Relaxed structures from a DFT study of the Al vacancy at the threading edge (a-type) dislocation in AlN (P63mc)

They can include metastable forms and reference structures, such as a clean host or a free molecule. Learned potentials proposed many of the starting structures, and made any amorphous part.

The defect in the dipole's cell (Al339N340, charge -2, net moment 1 μB), relaxed in r2SCAN:
679
Lattice="26.4386 0 -0.0002 1.6211 26.9622 -0.0001 0 0 9.9566" pbc="T T T"
Al 23.537 18.958 0.009
Al 23.984 21.791 0.012
N 8.995 9.062 1.827
N 22.225 16.226 1.837
N 20.995 19.197 1.815
N 18.899 0.193 1.899
N 22.183 0.169 1.904
N 25.471 0.254 1.901
N 2.352 0.417 1.899
N 15.576 0.366 1.902
N 5.671 0.591 1.901
N 12.253 0.572 1.9
N 8.962 0.668 1.902
N 20.554 2.824 1.899
N 23.795 2.838 1.899
N 0.624 2.932 1.9
N 17.306 2.908 1.901
N 3.936 3.097 1.901
N 14.004 3.086 1.903
N 7.296 3.304 1.904
N 10.648 3.305 1.905
N 18.998 5.527 1.897
N 22.177 5.483 1.896
N 25.367 5.522 1.897
N 2.152 5.64 1.902
N 15.793 5.651 1.903
N 5.444 5.854 1.91
N 12.509 5.87 1.912
N 8.977 6.253 1.937
N 20.659 8.195 1.887
N 23.723 8.182 1.887
N 17.619 8.301 1.888
N 26.78 8.269 1.888
N 3.343 8.452 1.886
N 14.637 8.486 1.886
N 6.223 8.738 1.862
N 11.769 8.763 1.862
N 22.2 10.885 1.877
N 25.188 10.928 1.878
N 19.223 10.974 1.879
N 1.698 11.107 1.882
N 16.289 11.17 1.882
N 4.603 11.359 1.878
N 13.386 11.393 1.876
N 7.496 11.615 1.864
N 10.49 11.626 1.863
N 20.736 13.627 1.865
N 23.687 13.582 1.864
N 26.608 13.76 1.875
N 17.834 13.86 1.876
N 3.074 14.011 1.88
N 14.915 14.06 1.877
N 5.999 14.229 1.876
N 11.987 14.25 1.874
N 8.992 14.309 1.874
N 25.102 16.387 1.857
N 19.374 16.54 1.869
N 1.545 16.668 1.878
N 16.448 16.734 1.873
N 4.483 16.87 1.88
N 13.499 16.904 1.875
N 7.479 16.979 1.88
N 10.499 16.989 1.879
N 23.578 19.039 1.854
N 26.362 19.313 1.868
N 18.085 19.389 1.861
N 2.873 19.502 1.88
N 5.907 19.625 1.884
N 15.093 19.552 1.87
N 8.977 19.676 1.884
N 12.048 19.651 1.88
N 23.98 21.81 1.918
N 27.35 22.03 1.899
N 16.941 22.123 1.878
N 4.163 22.203 1.893
N 7.364 22.306 1.891
N 10.541 22.331 1.89
N 13.716 22.272 1.888
N 22.16 24.446 1.904
N 25.498 24.526 1.903
N 18.793 24.586 1.894
N 2.396 24.709 1.897
N 15.449 24.826 1.893
N 5.691 24.874 1.896
N 8.948 24.968 1.896
N 12.186 24.955 1.895
Al 22.233 17.976 2.432
Al 19.488 18.362 2.448
Al 25.744 21.041 2.445
Al 18.535 21.143 2.444
Al 18.915 1.993 2.476
Al 22.172 1.966 2.479
Al 25.44 2.047 2.479
Al 2.308 2.206 2.479
Al 15.627 2.159 2.478
Al 5.645 2.39 2.479
Al 12.299 2.372 2.479
Al 8.973 2.479 2.479
Al 20.576 4.618 2.481
Al 23.777 4.63 2.482
Al 0.562 4.721 2.483
Al 17.371 4.702 2.481
Al 3.834 4.882 2.485
Al 14.115 4.874 2.485
Al 7.193 5.091 2.505
Al 10.762 5.094 2.505
Al 19.105 7.322 2.484
Al 22.186 7.277 2.483
Al 25.277 7.315 2.485
Al 1.909 7.429 2.488
Al 16.057 7.444 2.487
Al 4.912 7.618 2.49
Al 13.074 7.636 2.49
Al 7.746 7.922 2.494
Al 10.256 7.94 2.499
Al 20.686 9.988 2.481
Al 23.705 9.973 2.482
Al 17.699 10.1 2.482
Al 26.712 10.062 2.484
Al 3.232 10.249 2.484
Al 14.761 10.29 2.481
Al 6.134 10.514 2.48
Al 11.862 10.539 2.479
Al 8.997 10.761 2.478
Al 22.199 12.668 2.475
Al 25.189 12.712 2.478
Al 19.226 12.767 2.477
Al 1.689 12.903 2.48
Al 16.315 12.978 2.477
Al 4.599 13.149 2.481
Al 13.399 13.186 2.478
Al 7.514 13.368 2.483
Al 10.479 13.379 2.482
Al 20.723 15.405 2.469
Al 23.697 15.35 2.467
Al 26.611 15.551 2.475
Al 17.854 15.671 2.47
Al 3.069 15.808 2.48
Al 14.932 15.862 2.474
Al 6.007 16.006 2.482
Al 11.984 16.029 2.479
Al 8.994 16.082 2.482
Al 25.03 18.173 2.453
Al 1.447 18.467 2.476
Al 16.551 18.543 2.46
Al 4.419 18.658 2.479
Al 13.554 18.697 2.471
Al 7.455 18.762 2.479
Al 10.511 18.774 2.477
Al 22.204 20.689 2.486
Al 2.587 21.274 2.467
Al 15.297 21.34 2.45
Al 5.791 21.408 2.473
Al 12.12 21.439 2.47
Al 8.961 21.462 2.474
Al 23.832 23.604 2.463
Al 20.456 23.67 2.48
Al 27.203 23.811 2.469
Al 17.078 23.899 2.451
Al 4.077 23.986 2.472
Al 7.339 24.095 2.474
Al 10.567 24.121 2.473
Al 13.798 24.058 2.468
Al 22.153 26.262 2.469
Al 25.454 26.325 2.475
Al 18.832 26.393 2.461
Al 2.341 26.496 2.475
Al 15.505 26.615 2.472
Al 5.662 26.666 2.475
Al 8.952 26.765 2.475
Al 12.216 26.751 2.474
N 20.401 21.796 2.662
N 7.712 7.838 4.348
N 10.285 7.848 4.35
N 8.997 10.73 4.336
N 23.711 15.309 4.343
N 20.7 15.361 4.346
N 22.202 17.881 4.303
N 25.062 18.121 4.326
N 18.915 2.033 4.39
N 22.178 1.999 4.39
N 25.446 2.076 4.389
N 2.312 2.238 4.389
N 15.614 2.211 4.39
N 5.649 2.421 4.394
N 12.286 2.409 4.394
N 8.971 2.506 4.394
N 20.579 4.638 4.386
N 23.78 4.648 4.385
N 0.561 4.741 4.387
N 17.373 4.724 4.388
N 3.831 4.905 4.391
N 14.114 4.902 4.393
N 7.209 5.127 4.398
N 10.739 5.131 4.4
N 19.11 7.32 4.377
N 22.188 7.278 4.377
N 25.275 7.315 4.377
N 1.897 7.423 4.375
N 16.071 7.434 4.376
N 4.882 7.595 4.369
N 13.105 7.611 4.37
N 20.684 9.974 4.37
N 23.708 9.962 4.37
N 26.72 10.046 4.371
N 17.692 10.081 4.371
N 3.24 10.228 4.372
N 14.756 10.268 4.371
N 6.139 10.486 4.361
N 11.857 10.509 4.36
N 22.197 12.645 4.36
N 19.21 12.738 4.362
N 25.203 12.688 4.362
N 1.708 12.878 4.369
N 16.301 12.953 4.368
N 4.615 13.126 4.369
N 13.384 13.16 4.366
N 7.523 13.346 4.359
N 10.471 13.357 4.358
N 26.631 15.52 4.359
N 17.845 15.648 4.362
N 3.085 15.784 4.369
N 14.915 15.834 4.365
N 6.016 15.989 4.368
N 11.971 16.01 4.365
N 8.992 16.068 4.366
N 1.456 18.444 4.368
N 19.491 18.356 4.352
N 16.529 18.512 4.354
N 4.423 18.647 4.373
N 13.538 18.681 4.367
N 7.454 18.756 4.373
N 10.503 18.766 4.371
N 22.55 20.563 4.433
N 25.787 21.048 4.385
N 18.327 21.16 4.354
N 2.594 21.282 4.383
N 15.237 21.343 4.361
N 5.79 21.416 4.381
N 12.101 21.443 4.375
N 8.955 21.469 4.379
N 23.837 23.626 4.396
N 27.213 23.841 4.386
N 20.383 23.901 4.418
N 4.082 24.012 4.385
N 17.041 23.958 4.372
N 7.339 24.115 4.384
N 10.561 24.139 4.382
N 13.78 24.083 4.38
N 22.162 26.318 4.391
N 25.461 26.356 4.391
N 2.349 26.531 4.388
N 18.799 26.493 4.379
N 5.668 26.696 4.389
N 15.486 26.664 4.386
N 8.952 26.791 4.388
N 12.207 26.78 4.387
Al 20.01 22.05 4.602
Al 5.433 5.86 4.945
Al 12.527 5.875 4.945
Al 8.991 6.304 4.866
Al 8.995 9.003 4.948
Al 22.217 16.199 4.95
Al 23.542 18.96 4.903
Al 18.084 19.401 4.95
Al 23.988 21.787 4.942
Al 18.889 0.212 4.962
Al 22.171 0.185 4.966
Al 25.463 0.273 4.965
Al 2.349 0.443 4.965
Al 15.571 0.406 4.963
Al 5.674 0.613 4.964
Al 12.256 0.593 4.963
Al 8.966 0.684 4.963
Al 20.552 2.836 4.966
Al 17.307 2.923 4.964
Al 23.791 2.852 4.967
Al 0.619 2.951 4.966
Al 3.934 3.12 4.964
Al 14.007 3.108 4.963
Al 7.298 3.328 4.957
Al 10.651 3.326 4.957
Al 19.003 5.531 4.965
Al 22.176 5.489 4.967
Al 25.361 5.531 4.966
Al 2.14 5.65 4.962
Al 15.806 5.655 4.961
Al 20.659 8.192 4.969
Al 23.721 8.181 4.97
Al 17.624 8.292 4.969
Al 26.776 8.264 4.971
Al 3.337 8.438 4.971
Al 14.646 8.47 4.97
Al 6.226 8.704 4.962
Al 11.766 8.727 4.962
Al 22.198 10.877 4.969
Al 25.192 10.919 4.971
Al 19.215 10.963 4.969
Al 1.707 11.092 4.971
Al 16.284 11.155 4.967
Al 4.614 11.338 4.969
Al 13.378 11.373 4.968
Al 7.509 11.588 4.967
Al 10.482 11.599 4.967
Al 20.724 13.614 4.965
Al 23.69 13.569 4.966
Al 26.618 13.745 4.967
Al 17.826 13.852 4.962
Al 3.087 13.993 4.969
Al 14.906 14.045 4.966
Al 6.012 14.211 4.97
Al 11.979 14.233 4.968
Al 8.995 14.296 4.969
Al 25.099 16.372 4.959
Al 19.379 16.547 4.952
Al 1.546 16.652 4.966
Al 16.447 16.729 4.96
Al 4.488 16.857 4.971
Al 13.498 16.893 4.966
Al 7.482 16.971 4.971
Al 10.5 16.981 4.969
Al 21.066 19.161 5.002
Al 26.322 19.289 4.965
Al 2.855 19.494 4.971
Al 5.901 19.623 4.971
Al 12.053 19.65 4.966
Al 15.101 19.551 4.96
Al 8.977 19.676 4.969
Al 27.34 22.044 4.955
Al 4.156 22.217 4.966
Al 16.867 22.155 4.955
Al 7.362 22.318 4.967
Al 10.543 22.34 4.965
Al 13.712 22.28 4.959
Al 22.127 24.486 4.978
Al 25.478 24.537 4.963
Al 2.387 24.732 4.965
Al 18.743 24.699 4.979
Al 5.69 24.895 4.966
Al 15.45 24.854 4.96
Al 8.951 24.984 4.965
Al 12.191 24.97 4.963
N 19.927 22.037 6.604
N 6.223 8.738 6.841
N 11.769 8.764 6.84
N 8.994 9.062 6.805
N 7.496 11.615 6.842
N 10.49 11.626 6.841
N 20.735 13.628 6.843
N 23.686 13.58 6.842
N 22.221 16.218 6.809
N 25.107 16.376 6.835
N 19.385 16.565 6.845
N 16.447 16.737 6.846
N 23.603 18.946 6.771
N 26.368 19.311 6.849
N 18.064 19.385 6.814
N 16.843 22.151 6.841
N 18.894 0.186 6.883
N 22.177 0.161 6.878
N 25.469 0.251 6.878
N 2.352 0.418 6.877
N 15.57 0.377 6.878
N 5.671 0.592 6.879
N 12.249 0.578 6.878
N 8.961 0.67 6.88
N 20.554 2.822 6.878
N 23.793 2.835 6.877
N 0.623 2.931 6.878
N 17.306 2.908 6.879
N 3.936 3.097 6.88
N 14.002 3.089 6.881
N 7.296 3.304 6.882
N 10.647 3.307 6.883
N 18.998 5.526 6.876
N 22.177 5.482 6.874
N 25.367 5.521 6.876
N 2.152 5.64 6.88
N 15.793 5.651 6.881
N 5.444 5.854 6.888
N 12.508 5.872 6.89
N 8.978 6.253 6.915
N 20.659 8.195 6.866
N 23.723 8.182 6.866
N 17.62 8.301 6.867
N 26.779 8.268 6.867
N 3.343 8.451 6.864
N 14.637 8.487 6.864
N 22.2 10.885 6.855
N 25.188 10.927 6.857
N 19.223 10.975 6.857
N 1.699 11.105 6.86
N 16.291 11.173 6.86
N 4.603 11.359 6.856
N 13.386 11.394 6.854
N 26.61 13.755 6.852
N 17.837 13.868 6.854
N 3.074 14.01 6.859
N 14.916 14.061 6.854
N 5.999 14.228 6.855
N 11.987 14.249 6.852
N 8.992 14.309 6.852
N 1.546 16.666 6.856
N 4.484 16.87 6.858
N 13.499 16.903 6.854
N 7.479 16.978 6.858
N 10.499 16.988 6.857
N 21.025 19.289 6.878
N 2.878 19.503 6.858
N 5.908 19.625 6.862
N 15.085 19.554 6.852
N 8.976 19.676 6.862
N 12.044 19.651 6.858
N 24.063 21.78 6.867
N 27.376 22.036 6.865
N 4.169 22.205 6.869
N 7.364 22.307 6.869
N 10.535 22.332 6.867
N 13.695 22.274 6.861
N 22.172 24.422 6.879
N 25.502 24.516 6.879
N 18.724 24.63 6.874
N 2.399 24.711 6.874
N 15.429 24.841 6.869
N 5.692 24.875 6.874
N 8.946 24.969 6.874
N 12.179 24.958 6.872
Al 23.697 15.345 7.448
Al 20.718 15.404 7.448
Al 17.859 15.683 7.447
Al 22.221 17.941 7.434
Al 25.061 18.145 7.445
Al 19.479 18.399 7.447
Al 22.747 20.47 7.438
Al 25.831 21.05 7.443
Al 18.378 21.159 7.448
Al 2.603 21.276 7.447
Al 27.214 23.814 7.448
Al 13.787 24.06 7.448
Al 18.916 1.991 7.459
Al 22.171 1.96 7.458
Al 25.439 2.046 7.457
Al 2.308 2.207 7.458
Al 15.624 2.165 7.46
Al 5.644 2.391 7.458
Al 12.297 2.375 7.458
Al 8.973 2.48 7.457
Al 20.576 4.617 7.46
Al 23.776 4.628 7.46
Al 0.561 4.721 7.461
Al 17.371 4.702 7.461
Al 3.834 4.882 7.463
Al 14.114 4.876 7.464
Al 7.193 5.091 7.484
Al 10.761 5.095 7.484
Al 19.105 7.321 7.463
Al 22.185 7.276 7.462
Al 25.277 7.314 7.463
Al 1.909 7.429 7.466
Al 16.057 7.444 7.465
Al 4.912 7.618 7.468
Al 13.074 7.637 7.468
Al 7.746 7.922 7.472
Al 10.256 7.941 7.477
Al 20.686 9.988 7.46
Al 23.704 9.973 7.46
Al 17.699 10.101 7.461
Al 26.713 10.061 7.462
Al 3.232 10.248 7.462
Al 14.762 10.292 7.459
Al 6.135 10.514 7.458
Al 11.862 10.539 7.458
Al 8.997 10.761 7.457
Al 22.198 12.667 7.454
Al 25.189 12.71 7.457
Al 19.226 12.767 7.455
Al 1.691 12.9 7.459
Al 16.317 12.982 7.454
Al 4.599 13.149 7.459
Al 13.399 13.186 7.457
Al 7.514 13.367 7.461
Al 10.479 13.379 7.461
Al 26.616 15.542 7.454
Al 3.071 15.807 7.458
Al 14.932 15.861 7.453
Al 6.007 16.005 7.461
Al 11.983 16.028 7.458
Al 8.994 16.082 7.46
Al 1.458 18.465 7.455
Al 16.542 18.54 7.451
Al 4.423 18.658 7.458
Al 13.548 18.694 7.452
Al 7.455 18.761 7.458
Al 10.509 18.773 7.456
Al 15.254 21.342 7.456
Al 5.794 21.408 7.452
Al 12.109 21.439 7.451
Al 8.959 21.462 7.453
Al 23.847 23.587 7.451
Al 20.399 23.696 7.49
Al 17.037 23.911 7.454
Al 4.08 23.988 7.451
Al 7.339 24.096 7.452
Al 10.564 24.121 7.452
Al 22.151 26.244 7.47
Al 25.452 26.32 7.453
Al 18.818 26.408 7.479
Al 2.342 26.498 7.454
Al 15.498 26.624 7.454
Al 5.663 26.666 7.454
Al 8.952 26.766 7.453
Al 12.213 26.753 7.453
N 4.882 7.595 9.347
N 13.105 7.61 9.348
N 7.712 7.838 9.326
N 10.285 7.847 9.328
N 20.684 9.974 9.348
N 23.708 9.962 9.348
N 26.72 10.047 9.349
N 17.692 10.079 9.349
N 3.239 10.228 9.35
N 14.756 10.266 9.349
N 6.139 10.487 9.34
N 11.857 10.507 9.339
N 8.997 10.73 9.314
N 22.198 12.645 9.338
N 19.21 12.736 9.34
N 25.202 12.689 9.341
N 1.708 12.879 9.347
N 16.3 12.949 9.346
N 4.615 13.126 9.347
N 13.382 13.157 9.345
N 7.523 13.346 9.337
N 10.47 13.356 9.336
N 23.706 15.314 9.322
N 20.701 15.36 9.324
N 26.63 15.52 9.338
N 17.843 15.639 9.337
N 3.085 15.784 9.348
N 14.911 15.826 9.344
N 6.016 15.989 9.346
N 11.97 16.009 9.344
N 8.992 16.068 9.345
N 22.206 17.891 9.283
N 25.053 18.127 9.315
N 19.474 18.329 9.322
N 1.457 18.443 9.344
N 16.516 18.485 9.341
N 13.534 18.679 9.346
N 22.68 20.537 9.33
N 18.276 21.08 9.277
N 20.442 23.935 9.306
N 18.915 2.025 9.369
N 22.184 2.002 9.368
N 25.448 2.077 9.367
N 2.313 2.239 9.368
N 15.614 2.203 9.371
N 5.65 2.421 9.372
N 12.287 2.407 9.374
N 8.971 2.506 9.373
N 20.579 4.635 9.364
N 23.781 4.649 9.363
N 0.561 4.741 9.365
N 17.373 4.72 9.366
N 3.832 4.905 9.369
N 14.115 4.899 9.371
N 7.21 5.127 9.376
N 10.739 5.13 9.379
N 19.11 7.319 9.355
N 22.187 7.278 9.355
N 25.276 7.316 9.355
N 1.898 7.423 9.354
N 16.071 7.433 9.354
N 4.423 18.647 9.352
N 7.453 18.756 9.352
N 10.502 18.766 9.35
N 25.819 21.057 9.371
N 2.601 21.283 9.364
N 15.224 21.345 9.359
N 5.792 21.416 9.36
N 12.097 21.444 9.356
N 8.954 21.469 9.358
N 23.857 23.619 9.37
N 27.221 23.842 9.365
N 17.043 23.942 9.361
N 4.085 24.012 9.364
N 7.34 24.115 9.363
N 10.56 24.139 9.361
N 13.778 24.084 9.36
N 22.189 26.331 9.377
N 25.468 26.356 9.368
N 2.351 26.532 9.366
N 18.795 26.471 9.382
N 5.669 26.697 9.367
N 15.486 26.657 9.368
N 8.952 26.791 9.367
N 12.206 26.78 9.366
Al 8.991 6.304 9.845
Al 18.894 0.189 9.932
Al 22.18 0.188 9.945
Al 25.466 0.273 9.943
Al 2.35 0.444 9.944
Al 15.577 0.388 9.944
Al 5.674 0.613 9.943
Al 12.258 0.588 9.941
Al 8.967 0.684 9.941
Al 20.552 2.831 9.943
Al 17.308 2.916 9.942
Al 23.793 2.854 9.945
Al 0.62 2.952 9.944
Al 3.935 3.12 9.942
Al 14.008 3.104 9.942
Al 7.299 3.328 9.936
Al 10.652 3.325 9.936
Al 19.003 5.529 9.944
Al 22.176 5.488 9.945
Al 25.362 5.532 9.944
Al 2.141 5.65 9.941
Al 15.807 5.653 9.94
Al 5.433 5.86 9.924
Al 12.528 5.874 9.923
Al 20.659 8.191 9.947
Al 23.721 8.181 9.948
Al 17.624 8.291 9.947
Al 26.776 8.264 9.949
Al 3.337 8.438 9.949
Al 14.646 8.469 9.948
Al 6.226 8.704 9.94
Al 11.766 8.726 9.94
Al 8.996 9.003 9.926
Al 22.198 10.877 9.948
Al 25.192 10.92 9.949
Al 19.215 10.962 9.947
Al 1.706 11.093 9.949
Al 16.283 11.153 9.945
Al 4.614 11.338 9.947
Al 13.377 11.371 9.946
Al 7.509 11.588 9.946
Al 10.482 11.598 9.945
Al 20.724 13.614 9.944
Al 23.688 13.572 9.945
Al 26.617 13.746 9.947
Al 17.826 13.848 9.939
Al 3.086 13.993 9.947
Al 14.905 14.041 9.944
Al 6.012 14.211 9.949
Al 11.979 14.233 9.946
Al 8.995 14.296 9.947
Al 22.212 16.21 9.937
Al 25.097 16.375 9.94
Al 19.376 16.542 9.93
Al 1.545 16.652 9.946
Al 16.444 16.717 9.94
Al 13.499 16.892 9.944
Al 7.482 16.971 9.949
Al 10.5 16.981 9.947
Al 21.037 19.215 9.902
Al 26.324 19.293 9.947
Al 18.084 19.402 9.921
Al 15.105 19.549 9.935
Al 8.977 19.676 9.948
Al 12.053 19.65 9.945
Al 16.935 22.119 9.921
Al 4.158 22.217 9.947
Al 7.363 22.318 9.946
Al 10.541 22.34 9.945
Al 13.712 22.281 9.943
Al 22.102 24.456 9.921
Al 25.48 24.535 9.94
Al 18.823 24.595 9.919
Al 2.39 24.733 9.944
Al 15.462 24.839 9.938
Al 5.691 24.895 9.944
Al 8.951 24.984 9.943
Al 12.192 24.969 9.941
Al 4.487 16.857 9.95
Al 2.855 19.494 9.951
Al 5.901 19.623 9.95
Al 27.349 22.047 9.951
